Relaxed point defects in ZrO2 (P21/c)

Each is one defect in a periodic cell, named by the atoms that it adds and removes. Nearby atoms may have rearranged, and its site needn't be the most stable one. Unless it was free, the lattice is the bulk crystal's, which may come from another functional.

One interstitial Co atom (CoO48Zr24, charge +1, atomic moments summing to 2 μB), loosely relaxed in HSE06:
73
Lattice="6.0163 -5.2254 -5.2712 6.0163 5.2254 -5.2712 3.4307 0 10.5131" pbc="T T T"
O 8.501 0.852 -7.085
Zr 10.214 -0.228 -6.77
Zr 7.311 -2.806 -6.376
Zr 7.329 2.372 -6.396
O 9.055 -1.756 -6.071
O 10.924 1.259 -5.37
O 6.254 -1.268 -5.187
O 11.394 -1.273 -5.152
O 6.251 3.962 -5.148
O 8.123 1.747 -4.488
O 8.08 -3.505 -4.435
Zr 9.848 -2.384 -4.166
Zr 9.864 2.798 -4.182
Zr 6.963 0.22 -3.787
Zr 12.08 0.208 -3.741
Zr 6.754 -5.023 -3.61
O 8.673 -0.868 -3.472
O 5.385 1.342 -2.794
O 10.505 1.341 -2.762
O 5.273 -3.854 -2.702
O 5.888 -1.373 -2.579
O 10.974 -1.353 -2.527
O 5.778 3.879 -2.492
O 7.638 -4.37 -1.803
O 2.566 0.892 -1.839
O 7.666 0.86 -1.842
O 12.821 0.862 -1.83
Zr 4.404 -0.203 -1.67
Zr 14.548 -0.216 -1.551
Zr 9.402 -0.221 -1.538
Zr 6.49 -2.829 -1.081
Zr 6.51 2.394 -1.103
O 3.089 -1.745 -0.864
O 8.229 -1.755 -0.831
O 8.223 3.486 -0.83
O 4.921 1.261 -0.143
O 10.065 1.266 -0.141
Co 2.552 -0.022 -0.016
O 5.411 -1.279 0.072
O 10.545 -1.273 0.096
O 7.238 -3.484 0.816
O 7.237 1.745 0.795
O 12.376 1.753 0.791
Zr 8.973 -2.397 1.083
Zr 8.974 2.83 1.082
Zr 6.062 0.212 1.506
Zr 11.209 0.212 1.492
O 2.575 -0.902 1.823
O 7.786 -0.87 1.788
O 12.948 -0.862 1.793
O 7.798 4.35 1.81
O 9.655 -3.886 2.512
O 4.468 1.333 2.492
O 9.635 1.346 2.481
O 4.936 -1.346 2.715
O 10.102 -1.348 2.716
O 10.127 3.886 2.733
O 6.795 0.869 3.418
Zr 3.387 -0.216 3.725
Zr 8.528 -0.215 3.697
Zr 5.619 -2.834 4.144
Zr 5.621 2.391 4.145
O 7.354 -1.748 4.41
O 7.359 3.473 4.43
O 4.049 1.261 5.134
O 9.213 1.267 5.107
O 9.178 -3.949 5.158
O 4.529 -1.267 5.362
O 6.37 1.739 6.058
Zr 8.099 -2.4 6.311
Zr 8.086 2.826 6.328
Zr 5.191 0.21 6.771
O 6.958 -0.853 7.026

One interstitial Co atom (CoO48Zr24, atomic moments summing to 1.1 μB), loosely relaxed in HSE06:
73
Lattice="6.0163 -5.2254 -5.2712 6.0163 5.2254 -5.2712 3.4307 0 10.5131" pbc="T T T"
O 8.553 0.842 -7.041
Zr 10.332 -0.266 -6.84
Zr 7.372 -2.845 -6.364
Zr 7.359 2.395 -6.38
O 9.142 -1.813 -6.158
O 10.902 1.266 -5.398
O 11.603 -1.353 -5.249
O 6.271 3.964 -5.184
O 6.244 -1.272 -5.145
O 8.124 -3.481 -4.482
Co 9.445 0.388 -4.39
O 8.039 1.823 -4.379
Zr 9.907 -2.352 -4.236
Zr 12.064 0.163 -3.759
Zr 6.842 0.198 -3.699
O 8.539 -0.99 -3.411
O 5.371 -3.886 -2.756
O 10.463 1.345 -2.791
O 5.328 1.341 -2.747
O 5.873 3.855 -2.583
O 5.802 -1.352 -2.504
O 10.983 -1.346 -2.497
O 12.825 0.868 -1.85
O 7.683 -4.351 -1.829
O 2.51 0.842 -1.82
O 7.681 0.817 -1.829
Zr 14.568 -0.224 -1.568
Zr 9.409 -0.252 -1.503
Zr 4.25 -0.208 -1.522
Zr 6.502 -2.844 -1.094
Zr 6.537 2.383 -1.135
O 8.295 3.45 -0.867
O 8.221 -1.757 -0.803
O 3.082 -1.745 -0.804
O 10.101 1.241 -0.134
O 4.954 1.257 -0.127
O 5.415 -1.255 0.115
O 10.539 -1.285 0.126
O 7.232 -3.502 0.794
O 7.302 1.706 0.776
O 12.398 1.736 0.806
Zr 8.967 -2.415 1.105
Zr 3.84 -2.282 1.113
Zr 9.002 2.822 1.075
Zr 0.924 0.244 1.508
Zr 6.091 0.243 1.52
Zr 11.228 0.198 1.53
O 7.8 -0.892 1.822
O 12.964 -0.878 1.783
O 2.669 -0.803 1.807
O 7.808 4.313 1.809
O 9.648 -3.895 2.497
O 9.671 1.336 2.498
O 4.532 1.357 2.508
O 10.126 -1.355 2.745
O 4.981 -1.337 2.747
O 10.135 3.867 2.727
O 6.846 0.882 3.429
Zr 3.407 -0.197 3.73
Zr 8.557 -0.231 3.721
Zr 5.644 -2.841 4.155
Zr 5.642 2.384 4.155
O 7.36 -1.748 4.443
O 7.365 3.489 4.437
O 9.21 -3.957 5.125
O 4.068 1.264 5.143
O 9.216 1.264 5.123
O 4.557 -1.272 5.374
O 6.398 1.733 6.062
Zr 8.133 2.837 6.324
Zr 8.11 -2.409 6.352
Zr 5.215 0.211 6.78
O 6.945 -0.873 7.066

One interstitial Co atom (CoO48Zr24, charge -1), loosely relaxed in HSE06:
73
Lattice="6.0163 -5.2254 -5.2712 6.0163 5.2254 -5.2712 3.4307 0 10.5131" pbc="T T T"
O 8.534 0.893 -7.119
Zr 10.248 -0.261 -6.779
Zr 7.37 -2.866 -6.37
Zr 7.357 2.404 -6.383
O 9.173 -1.932 -6.243
O 10.875 1.272 -5.349
O 11.643 -1.373 -5.242
O 6.255 -1.283 -5.151
O 6.267 3.96 -5.172
O 8.107 -3.475 -4.48
Co 9.468 0.337 -4.411
O 8.079 1.802 -4.407
Zr 9.91 -2.311 -4.273
Zr 6.882 0.202 -3.727
Zr 12.013 0.164 -3.742
O 8.559 -0.969 -3.42
O 5.337 1.338 -2.756
O 5.365 -3.876 -2.731
O 10.531 1.426 -2.686
O 5.856 3.864 -2.572
O 5.815 -1.349 -2.505
O 11.003 -1.337 -2.473
O 7.704 0.837 -1.851
O 7.688 -4.339 -1.829
O 2.492 0.795 -1.816
O 12.847 0.874 -1.837
Zr 14.55 -0.228 -1.573
Zr 4.257 -0.219 -1.526
Zr 9.423 -0.234 -1.515
Zr 6.496 -2.846 -1.082
Zr 6.527 2.389 -1.15
O 8.299 3.454 -0.872
O 3.091 -1.751 -0.802
O 8.213 -1.742 -0.811
O 4.964 1.241 -0.138
O 10.1 1.24 -0.112
O 5.416 -1.265 0.12
O 10.53 -1.293 0.118
O 7.229 -3.506 0.789
O 7.303 1.694 0.765
O 12.413 1.734 0.79
Zr 8.953 -2.411 1.097
Zr 3.847 -2.308 1.134
Zr 8.982 2.826 1.074
Zr 0.91 0.244 1.526
Zr 6.077 0.247 1.52
Zr 11.22 0.209 1.516
O 7.793 -0.892 1.821
O 12.939 -0.883 1.779
O 2.656 -0.816 1.81
O 7.794 4.301 1.815
O 9.648 -3.894 2.492
O 9.646 1.339 2.495
O 4.535 1.38 2.504
O 10.121 -1.354 2.743
O 10.13 3.866 2.726
O 4.983 -1.297 2.751
O 6.847 0.889 3.427
Zr 3.405 -0.195 3.722
Zr 8.561 -0.225 3.717
Zr 5.651 -2.828 4.166
Zr 5.64 2.383 4.159
O 7.373 -1.735 4.441
O 7.366 3.483 4.447
O 9.2 -3.969 5.134
O 4.066 1.262 5.14
O 9.229 1.264 5.116
O 4.556 -1.273 5.378
O 6.396 1.723 6.071
Zr 8.125 2.849 6.349
Zr 8.123 -2.409 6.355
Zr 5.216 0.205 6.783
O 6.945 -0.886 7.063
